Relaxed structures from a DFT study of Re vacancy in Al6Re (Cmcm)

They can include metastable forms and reference structures, such as a clean host or a free molecule. Learned potentials proposed many of the starting structures, and made any amorphous part.

A periodic cell (Al192Re31), relaxed in r2SCAN:
223
Lattice="0 -13.1459 -8.9986 0 13.1459 -8.9986 15.1801 0 8.9986" pbc="T T T"
Al 1.371 1.355 -15.745
Al 1.347 -3.337 -13.511
Al 2.465 0.015 -13.493
Al 5.125 0.016 -13.493
Al 1.34 3.28 -13.492
Al 3.795 -2.411 -12.647
Al 0.004 0.873 -12.588
Al 7.586 0.873 -12.588
Al 0.002 7.466 -12.638
Al 3.795 4.126 -12.517
Re 0.007 -3.571 -11.253
Al 1.376 -1.366 -11.263
Al 6.214 -1.366 -11.263
Al 1.37 5.21 -11.261
Al 1.371 -7.936 -11.231
Al 2.425 -4.639 -11.195
Al 5.165 -4.639 -11.195
Al 8.955 -1.364 -11.25
Re 3.795 -0.28 -11.249
Al 2.431 1.93 -11.24
Al 5.159 1.93 -11.24
Re 0.005 3.008 -11.238
Re 7.585 3.008 -11.238
Re 3.795 6.305 -11.223
Re 0.007 9.575 -11.239
Al 0.002 -5.68 -9.854
Al 3.795 -2.416 -9.921
Al -0.001 0.862 -9.907
Al 7.591 0.862 -9.907
Al 3.795 4.245 -9.787
Al 1.34 -9.866 -9
Al 2.47 -6.594 -8.998
Al 5.12 -6.594 -8.998
Al 1.334 -3.261 -8.995
Al 6.255 -3.261 -8.995
Al 8.919 -3.272 -8.999
Al 2.461 -0.013 -8.999
Al 5.128 -0.013 -8.999
Al 10.054 -0.001 -8.997
Al 12.715 0.007 -8.997
Al 1.326 3.27 -8.982
Al 6.263 3.27 -8.982
Al 8.919 3.294 -8.998
Al 2.433 6.62 -8.992
Al 5.157 6.62 -8.993
Al 1.347 9.809 -8.98
Al 3.795 -10.727 -8.092
Al -0.001 -7.46 -8.092
Al 7.591 -7.46 -8.092
Al 3.795 -4.163 -8.1
Al 11.383 -4.152 -8.089
Al 7.593 -0.861 -8.085
Al 15.175 -0.869 -8.092
Al 3.795 2.401 -8.114
Al 11.383 2.415 -8.089
Al 0.053 5.73 -8.064
Al 7.537 5.73 -8.064
Al 3.795 8.861 -8.072
Re 3.795 -12.888 -6.747
Re 0.002 -9.586 -6.747
Re 7.588 -9.586 -6.747
Al 2.424 -8.502 -6.746
Al 5.166 -8.502 -6.746
Re 3.795 -6.299 -6.747
Re 11.376 -6.291 -6.747
Al 1.371 -5.213 -6.747
Al 6.219 -5.213 -6.747
Al 8.953 -5.208 -6.746
Re 0.003 -3.003 -6.747
Re 7.587 -3.003 -6.747
Re 15.173 -3.005 -6.747
Al 2.432 -1.92 -6.747
Al 5.158 -1.92 -6.747
Al 10.015 -1.924 -6.747
Al 12.754 -1.92 -6.747
Re 3.795 0.298 -6.747
Re 11.383 0.278 -6.747
Al 1.371 1.374 -6.746
Al 6.218 1.374 -6.746
Al 8.962 1.366 -6.747
Al 13.811 1.357 -6.747
Re 7.594 3.57 -6.746
Al 12.753 4.641 -6.747
Al 10.009 4.659 -6.746
Al 2.409 4.755 -6.745
Al 5.181 4.755 -6.745
Al 8.969 7.939 -6.747
Al 1.385 7.956 -6.747
Al 6.204 7.956 -6.747
Al 2.401 11.215 -6.747
Al 5.188 11.215 -6.747
Al 3.795 -10.728 -5.401
Al -0.001 -7.46 -5.401
Al 7.591 -7.459 -5.401
Al 3.795 -4.162 -5.394
Al 11.383 -4.152 -5.405
Al 7.593 -0.861 -5.408
Al 15.175 -0.87 -5.401
Al 3.795 2.396 -5.373
Al 11.383 2.415 -5.404
Al 0.053 5.73 -5.429
Al 7.537 5.73 -5.429
Al 3.795 8.863 -5.422
Al 6.25 -9.866 -4.494
Al 8.919 -9.871 -4.496
Al 2.47 -6.593 -4.496
Al 5.12 -6.593 -4.496
Al 10.053 -6.569 -4.5
Al 12.713 -6.58 -4.502
Al 1.335 -3.261 -4.498
Al 6.255 -3.261 -4.498
Al 8.919 -3.272 -4.494
Al 13.859 -3.297 -4.497
Al 2.461 -0.015 -4.495
Al 5.129 -0.015 -4.495
Al 10.054 -0.001 -4.496
Al 12.715 0.007 -4.496
Al 1.326 3.27 -4.511
Al 6.264 3.27 -4.511
Al 8.919 3.294 -4.495
Al 13.851 3.275 -4.497
Al 2.432 6.622 -4.5
Al 5.157 6.622 -4.5
Al 10.057 6.566 -4.502
Al 12.717 6.577 -4.5
Al 6.243 9.809 -4.513
Al 8.911 9.849 -4.497
Al 3.795 4.249 -3.712
Al 11.384 -8.993 -3.592
Al 7.588 -5.68 -3.639
Al 3.795 -2.418 -3.571
Al 11.389 -2.415 -3.592
Al -0.001 0.862 -3.586
Al 7.591 0.862 -3.586
Al 11.386 4.153 -3.592
Al 11.381 10.73 -3.591
Al 15.136 -5.746 -3.52
Al 7.634 7.4 -3.52
Al 12.756 -11.223 -2.253
Al 6.219 -7.936 -2.263
Al 8.964 -7.947 -2.289
Al 2.425 -4.639 -2.297
Al 5.165 -4.639 -2.297
Al 10.017 -4.644 -2.259
Al 13.814 -1.364 -2.251
Al 2.431 1.93 -2.255
Al 5.159 1.93 -2.255
Al 10.014 1.922 -2.253
Re 0.005 3.008 -2.256
Re 7.585 3.008 -2.256
Al 13.806 5.199 -2.289
Re 3.795 6.305 -2.27
Al 12.753 8.502 -2.259
Re 7.582 9.575 -2.255
Al 10.014 -11.223 -2.241
Al 13.806 -7.946 -2.205
Re 11.385 -6.852 -2.247
Al 12.753 -4.644 -2.236
Re 7.582 -3.571 -2.24
Al 1.376 -1.366 -2.23
Al 6.214 -1.366 -2.23
Al 8.955 -1.364 -2.243
Re 3.795 -0.28 -2.244
Re 11.385 -0.283 -2.247
Al 12.756 1.922 -2.241
Al 6.219 5.21 -2.233
Al 8.964 5.2 -2.205
Re 11.385 6.294 -2.247
Al 10.017 8.502 -2.235
Re 11.385 12.863 -2.247
Al 7.634 -5.746 -0.974
Al 3.795 4.125 -0.979
Al 15.136 7.4 -0.974
Al 11.386 -8.993 -0.903
Al 11.381 -2.415 -0.903
Al 0.004 0.873 -0.906
Al 7.586 0.872 -0.905
Al 11.384 4.153 -0.903
Al 7.588 7.466 -0.855
Al 11.389 10.731 -0.903
Al 3.795 -2.41 -0.845
Al 13.851 -9.871 0.002
Al 10.057 -6.58 0.008
Al 12.717 -6.569 0.006
Al 6.243 -3.337 0.018
Al 8.911 -3.297 0.003
Al 13.851 -3.272 0
Al 2.465 0.016 0
Al 5.125 0.016 -0.001
Al 10.055 0.007 0.002
Al 12.716 -0.001 0.002
Al 6.25 3.28 -0.001
Al 8.919 3.275 0.002
Al 13.851 3.294 0.001
Al 10.053 6.577 0.006
Al 12.713 6.566 0.008
Al 13.859 9.849 0.003
Al 11.387 -4.152 0.91
Al 7.595 -0.869 0.906
Al 15.177 -0.861 0.914
Al 11.387 2.415 0.909
Re 11.394 -6.291 2.252
Al 13.817 -5.208 2.252
Re 7.596 -3.005 2.252
Al 10.016 -1.92 2.252
Al 12.755 -1.923 2.252
Re 11.387 0.278 2.252
Al 6.218 1.355 2.252
Al 8.959 1.357 2.252
Al 13.808 1.366 2.252
Re 15.176 3.57 2.252
Al 10.017 4.641 2.252
Al 12.761 4.659 2.252
Al 13.801 7.939 2.252
Al 11.387 -4.152 3.594
Al 7.595 -0.87 3.598
Al 15.177 -0.861 3.59
Al 11.387 2.415 3.595
Al 13.851 -3.272 4.505
Al 10.055 0.007 4.502
Al 12.716 -0.001 4.503
Al 13.85 3.294 4.503
Al 13.814 -1.364 6.755

A periodic cell (Al192Re31), relaxed in r2SCAN:
223
Lattice="0 -13.1459 -8.9986 0 13.1459 -8.9986 15.1801 0 8.9986" pbc="T T T"
Al 0 -0.996 -17.07
Al 1.393 1.356 -15.745
Al 0 -0.997 -14.42
Al 1.362 -3.239 -13.5
Al 2.448 -0.05 -13.512
Al 5.116 -0.01 -13.496
Al 1.33 3.302 -13.493
Al 0 -5.614 -12.705
Al 0 0.876 -12.648
Al 7.586 0.872 -12.591
Al 3.791 4.159 -12.588
Al 3.838 -2.459 -12.519
Al 0 7.413 -12.516
Al 1.363 -7.929 -11.252
Re 0 -3.554 -11.269
Al 8.957 -1.357 -11.258
Re 3.787 -0.285 -11.254
Al 2.419 1.921 -11.263
Al 5.16 1.923 -11.25
Al 5.169 -4.66 -11.204
Al 2.424 -4.649 -11.231
Al 1.369 -1.352 -11.197
Al 6.222 -1.357 -11.235
Re 0 3.007 -11.25
Re 7.59 3.004 -11.246
Al 1.363 5.216 -11.239
Re 3.789 6.295 -11.238
Re 0 9.592 -11.223
Al 0 -5.733 -9.975
Al 3.793 -2.393 -9.854
Al 0 0.87 -9.922
Al 7.594 0.871 -9.902
Al 3.796 4.149 -9.907
Al 0 7.535 -9.784
Al 1.33 -9.844 -8.999
Al 2.455 -6.579 -9
Al 5.124 -6.585 -8.997
Al 1.324 -3.306 -8.998
Al 6.258 -3.282 -8.993
Al 8.917 -3.293 -8.991
Al 12.732 -0.05 -8.981
Al 2.46 0.025 -8.995
Al 5.124 0.015 -8.999
Al 10.064 -0.01 -8.996
Al 1.333 3.272 -8.999
Al 6.259 3.286 -8.997
Al 8.919 3.294 -8.997
Al 2.468 6.557 -8.982
Al 5.124 6.581 -8.998
Al 1.362 9.909 -8.993
Al 3.799 -10.729 -8.093
Al 0 -7.441 -8.092
Al 7.591 -7.444 -8.09
Al 3.796 -4.173 -8.093
Al 11.438 -4.129 -8.065
Al 0 -0.875 -8.099
Al 7.588 -0.866 -8.089
Al 3.798 2.426 -8.085
Al 11.38 2.417 -8.093
Al 0 5.684 -8.12
Al 7.588 5.702 -8.09
Al 3.741 9.017 -8.065
Re 3.801 -12.864 -6.747
Re 0 -9.602 -6.747
Re 7.592 -9.581 -6.747
Al 2.423 -8.505 -6.747
Al 5.164 -8.502 -6.747
Re 3.792 -6.3 -6.747
Re 11.381 -6.289 -6.747
Al 1.37 -5.215 -6.747
Al 6.222 -5.218 -6.747
Al 8.966 -5.2 -6.747
Re 0 -3.012 -6.747
Re 7.58 -3.004 -6.747
Al 2.423 -1.926 -6.747
Al 5.158 -1.921 -6.747
Al 10.005 -1.92 -6.747
Al 12.77 -1.903 -6.747
Re 3.792 0.284 -6.747
Re 11.378 0.282 -6.747
Al 1.363 1.367 -6.747
Al 6.22 1.364 -6.747
Al 8.958 1.367 -6.747
Al 13.786 1.356 -6.747
Re 0 3.585 -6.747
Re 7.588 3.565 -6.747
Al 10.015 4.644 -6.747
Al 12.756 4.641 -6.747
Al 2.423 4.661 -6.747
Al 5.167 4.653 -6.747
Re 3.798 6.857 -6.747
Al 6.214 7.946 -6.747
Al 8.957 7.928 -6.747
Al 1.385 8.043 -6.747
Al 2.409 11.243 -6.746
Al 5.174 11.225 -6.747
Al 3.799 -10.729 -5.401
Al 0 -7.441 -5.402
Al 7.591 -7.444 -5.404
Al 3.796 -4.173 -5.401
Al 11.438 -4.129 -5.429
Al 0 -0.875 -5.394
Al 7.588 -0.866 -5.405
Al 3.797 2.426 -5.409
Al 11.38 2.417 -5.401
Al 0 5.687 -5.378
Al 7.588 5.702 -5.404
Al 3.742 9.017 -5.429
Al 6.26 -9.852 -4.497
Al 8.921 -9.86 -4.497
Al 2.455 -6.579 -4.494
Al 5.124 -6.584 -4.497
Al 10.055 -6.565 -4.496
Al 12.711 -6.589 -4.511
Al 1.324 -3.307 -4.496
Al 6.258 -3.283 -4.501
Al 8.917 -3.293 -4.503
Al 13.818 -3.239 -4.501
Al 12.732 -0.05 -4.513
Al 2.46 0.025 -4.499
Al 5.124 0.015 -4.494
Al 10.064 -0.01 -4.498
Al 1.333 3.273 -4.495
Al 6.259 3.286 -4.496
Al 8.919 3.294 -4.497
Al 13.85 3.302 -4.494
Al 2.468 6.557 -4.511
Al 5.124 6.581 -4.496
Al 10.056 6.561 -4.497
Al 12.725 6.567 -4.494
Al 6.262 9.853 -4.503
Al 8.922 9.863 -4.501
Al 11.383 -8.997 -3.587
Al 7.589 -5.706 -3.592
Al 3.793 -2.393 -3.64
Al 0 0.871 -3.572
Al 7.594 0.872 -3.592
Al 3.796 4.149 -3.587
Al 11.389 4.159 -3.589
Al 7.59 7.44 -3.592
Al 11.386 10.753 -3.64
Al 11.341 -2.459 -3.52
Al 8.961 -7.936 -2.253
Al 13.816 -7.929 -2.254
Re 11.39 -6.851 -2.256
Al 5.169 -4.66 -2.29
Al 2.424 -4.649 -2.263
Al 1.369 -1.351 -2.297
Al 6.222 -1.357 -2.26
Re 11.392 -0.285 -2.255
Al 10.019 1.923 -2.252
Al 12.761 1.921 -2.265
Al 6.219 5.21 -2.253
Re 3.789 6.295 -2.256
Al 10.011 8.486 -2.29
Al 12.755 8.497 -2.263
Al 10.019 -11.223 -2.244
Al 12.761 -11.225 -2.231
Al 6.218 -7.937 -2.242
Al 10.011 -4.66 -2.205
Al 12.755 -4.649 -2.232
Re 7.59 -3.566 -2.248
Al 8.957 -1.357 -2.236
Al 13.81 -1.352 -2.198
Re 3.787 -0.284 -2.24
Al 2.419 1.921 -2.231
Al 5.16 1.923 -2.244
Re 0 3.007 -2.244
Re 7.59 3.004 -2.248
Al 8.961 5.21 -2.242
Al 13.816 5.216 -2.241
Re 11.39 6.295 -2.239
Re 7.59 9.58 -2.248
Re 11.392 12.861 -2.24
Al 3.839 -2.459 -0.975
Al 11.341 10.687 -0.975
Al 11.389 -8.987 -0.906
Al 7.59 -5.706 -0.903
Al 11.386 -2.393 -0.855
Al 7.586 0.871 -0.904
Al 11.383 4.149 -0.908
Al 3.791 4.159 -0.906
Al 7.589 7.44 -0.903
Al 0 0.876 -0.847
Al 13.85 -9.844 -0.001
Al 10.056 -6.585 0.002
Al 12.724 -6.579 -0.001
Al 6.262 -3.293 0.007
Al 8.922 -3.282 0.005
Al 13.855 -3.306 0.001
Al 2.448 -0.05 0.018
Al 5.116 -0.01 0.002
Al 10.056 0.015 -0.001
Al 12.719 0.025 0.004
Al 6.26 3.294 0.002
Al 8.921 3.286 0.001
Al 13.846 3.272 0
Al 10.055 6.581 0
Al 12.711 6.557 0.016
Al 13.817 9.908 0.006
Al 11.383 -4.173 0.906
Al 7.591 -0.866 0.91
Al 11.382 2.426 0.914
Re 11.387 -6.3 2.252
Al 13.809 -5.215 2.252
Re 7.599 -3.004 2.252
Al 10.021 -1.921 2.252
Al 12.756 -1.926 2.252
Re 11.387 0.284 2.252
Al 6.221 1.367 2.252
Al 8.959 1.364 2.252
Al 13.817 1.367 2.252
Al 10.013 4.653 2.252
Al 12.756 4.661 2.252
Al 13.794 8.042 2.251
Al 11.384 -4.173 3.598
Al 7.591 -0.866 3.594
Al 11.382 2.426 3.59
Al 13.855 -3.307 4.503
Al 10.056 0.015 4.504
Al 12.719 0.025 4.5
Al 13.846 3.273 4.504
Al 13.81 -1.352 6.701

A periodic cell (Al192Re31), relaxed in r2SCAN:
223
Lattice="0 -13.1459 -8.9986 0 13.1459 -8.9986 15.1801 0 8.9986" pbc="T T T"
Al 0.011 -0.889 -17.086
Re 0.008 -3.024 -15.746
Al 1.383 1.326 -15.747
Al 0.008 -0.896 -14.393
Al 1.373 -3.392 -13.504
Al 2.489 -0.02 -13.496
Al 5.158 -0.005 -13.479
Al 1.351 3.283 -13.5
Al 3.792 -2.414 -12.597
Al 0.014 0.857 -12.593
Al 3.816 4.147 -12.604
Al 0.013 7.461 -12.647
Al 7.582 0.794 -12.374
Al 5.173 -4.652 -11.314
Al 8.979 -1.371 -11.252
Al 2.442 1.905 -11.335
Al 1.368 5.208 -11.305
Al 1.374 -7.945 -11.195
Re 0.013 -3.58 -11.249
Al 1.392 -1.378 -11.245
Al 6.218 -1.358 -11.218
Re 3.812 -0.284 -11.237
Re 0.02 2.994 -11.242
Re 7.605 3.021 -11.185
Re 3.821 6.289 -11.219
Re 0.019 9.564 -11.247
Al 2.443 -4.642 -11.147
Al 5.166 1.943 -11.138
Al 3.83 -2.415 -9.89
Al 0.013 0.848 -9.907
Al 3.686 4.144 -9.929
Al 0.018 -5.671 -9.828
Al 7.606 1.155 -9.451
Al 2.426 6.688 -9.078
Al 1.356 -9.862 -8.991
Al 2.489 -6.625 -8.992
Al 5.143 -6.518 -8.998
Al 6.227 -3.54 -8.982
Al 8.972 -3.517 -8.985
Al 1.34 -3.241 -8.997
Al 2.48 -0.012 -9.002
Al 5.136 0.035 -8.979
Al 10.062 -0.019 -8.991
Al 12.723 0 -8.997
Al 1.333 3.221 -8.99
Al 9.001 3.439 -8.995
Al 6.206 3.458 -8.997
Al 5.207 6.409 -9.008
Al 1.376 9.763 -8.989
Al 7.597 -1.247 -8.628
Al 3.802 -10.756 -8.085
Al 0.009 -7.484 -8.098
Al 7.601 -7.454 -8.07
Al 3.747 -4.175 -8.087
Al 11.445 -4.16 -8.07
Al 0.011 -0.87 -8.08
Al 11.364 2.434 -8.073
Al 3.915 2.473 -8.059
Al 0.115 5.716 -8.06
Al 3.856 8.919 -8.102
Al 7.537 5.605 -7.98
Re 3.808 -12.916 -6.751
Re 7.592 -2.992 -6.776
Al 5.192 -1.906 -6.828
Al 10 -1.914 -6.823
Re 3.802 0.285 -6.76
Re 11.385 0.275 -6.758
Al 1.408 1.361 -6.754
Al 8.995 1.523 -6.785
Al 6.192 1.63 -6.811
Al 3.844 6.612 -6.75
Al 1.367 7.958 -6.753
Al 5.223 11.217 -6.754
Re 0.027 -9.606 -6.745
Re 7.596 -9.606 -6.746
Al 2.45 -8.524 -6.741
Al 5.187 -8.521 -6.739
Re 3.808 -6.315 -6.742
Re 11.388 -6.306 -6.74
Al 1.374 -5.237 -6.748
Al 6.244 -5.235 -6.694
Al 8.958 -5.221 -6.688
Re 0.019 -3.017 -6.747
Al 2.449 -1.924 -6.734
Al 12.761 -1.927 -6.732
Al 13.816 1.346 -6.75
Re 0.017 3.554 -6.743
Al 2.467 4.468 -6.696
Re 5.319 4.488 -6.715
Al 12.773 4.623 -6.747
Al 10.002 4.695 -6.73
Al 8.996 7.873 -6.735
Al 6.281 7.966 -6.724
Al 2.427 11.178 -6.744
Al 7.591 -0.75 -5.631
Al 7.55 5.53 -5.463
Al 3.802 -10.77 -5.403
Al 0.011 -7.479 -5.4
Al 3.808 -4.165 -5.399
Al 11.386 -4.159 -5.4
Al 0.016 -0.878 -5.403
Al 3.948 2.429 -5.423
Al 11.356 2.425 -5.432
Al 0.108 5.716 -5.424
Al 3.863 8.914 -5.384
Al 7.601 -7.51 -5.349
Al 6.272 -9.966 -4.474
Al 8.923 -9.952 -4.485
Al 2.481 -6.596 -4.499
Al 5.131 -6.56 -4.495
Al 10.07 -6.571 -4.498
Al 12.732 -6.603 -4.503
Al 1.346 -3.275 -4.505
Al 6.273 -3.256 -4.513
Al 13.876 -3.309 -4.497
Al 8.92 -3.211 -4.506
Al 2.483 0.012 -4.499
Al 5.143 0.006 -4.538
Al 10.054 -0.048 -4.526
Al 12.717 0.018 -4.5
Al 1.332 3.185 -4.495
Al 13.864 3.234 -4.504
Al 6.243 3.35 -4.499
Al 8.986 3.305 -4.507
Al 5.212 6.398 -4.497
Al 10.059 6.507 -4.53
Al 12.726 6.561 -4.5
Al 6.277 9.934 -4.489
Al 8.936 9.873 -4.493
Al 2.422 6.695 -4.419
Al 7.603 0.889 -3.705
Al 7.617 7.463 -3.707
Al 11.389 -8.994 -3.622
Al 7.607 -5.667 -3.629
Al 3.809 -2.407 -3.605
Al 11.402 -2.426 -3.591
Al 0.004 0.844 -3.582
Al 3.696 4.176 -3.638
Al 11.396 10.728 -3.595
Al 15.127 -5.754 -3.506
Al 11.448 4.098 -3.536
Al 6.251 -7.928 -2.37
Al 5.152 1.943 -2.354
Al 12.77 -11.242 -2.287
Al 8.975 -7.93 -2.348
Al 10.014 -4.654 -2.265
Al 2.448 -4.64 -2.325
Al 5.187 -4.643 -2.264
Al 1.391 -1.377 -2.258
Al 6.228 -1.358 -2.256
Al 13.825 -1.373 -2.264
Re 3.811 -0.286 -2.257
Re 11.397 -0.293 -2.254
Al 10.028 1.904 -2.258
Re 7.606 3.003 -2.301
Al 13.816 5.184 -2.291
Re 3.821 6.284 -2.283
Re 11.391 6.275 -2.259
Al 10.028 8.48 -2.311
Al 12.757 8.497 -2.257
Al 10.012 -11.245 -2.196
Al 13.823 -7.955 -2.202
Re 11.39 -6.865 -2.242
Al 12.752 -4.649 -2.224
Re 7.592 -3.568 -2.238
Al 8.968 -1.367 -2.223
Al 2.44 1.903 -2.171
Al 12.775 1.903 -2.207
Re 0.019 2.992 -2.248
Al 8.986 5.19 -2.183
Re 7.591 9.568 -2.238
Re 11.396 12.851 -2.238
Al 6.237 5.191 -2.149
Al 11.464 -9.037 -0.965
Al 7.584 0.837 -0.99
Al 7.607 7.361 -0.991
Al 15.124 7.399 -0.974
Al 7.618 -5.739 -0.89
Al 3.8 -2.419 -0.898
Al 11.386 -2.425 -0.905
Al 0.013 0.854 -0.898
Al 3.817 4.13 -0.926
Al 11.387 4.16 -0.865
Al 11.383 10.704 -0.907
Al 13.869 -9.905 0.011
Al 10.051 -6.633 0.032
Al 12.724 -6.582 0.003
Al 6.278 -3.271 0.006
Al 8.932 -3.319 0.009
Al 13.859 -3.267 0.001
Al 2.485 -0.023 -0.002
Al 5.148 -0.005 -0.014
Al 10.065 0.017 -0.004
Al 12.73 -0.026 0.001
Al 6.269 3.217 -0.015
Al 8.92 3.237 -0.002
Al 13.866 3.303 0
Al 12.726 6.532 0.014
Al 10.056 6.624 0.006
Al 13.882 9.858 -0.004
Al 11.407 -4.16 0.915
Al 7.623 -0.866 0.906
Al 11.411 2.393 0.908
Al 13.837 -5.217 2.248
Re 11.441 -6.298 2.252
Re 7.631 -3.011 2.263
Al 10.036 -1.928 2.251
Al 12.769 -1.937 2.255
Re 11.403 0.266 2.251
Al 6.229 1.332 2.251
Al 13.832 1.344 2.253
Al 8.979 1.352 2.251
Al 10.021 4.626 2.254
Al 12.776 4.649 2.252
Al 13.809 7.918 2.258
Al 11.404 -4.167 3.598
Al 7.624 -0.828 3.61
Al 11.412 2.396 3.591
Al 13.863 -3.274 4.502
Al 10.056 0.029 4.515
Al 12.725 -0.023 4.502
Al 13.866 3.307 4.508
Al 13.823 -1.38 6.764
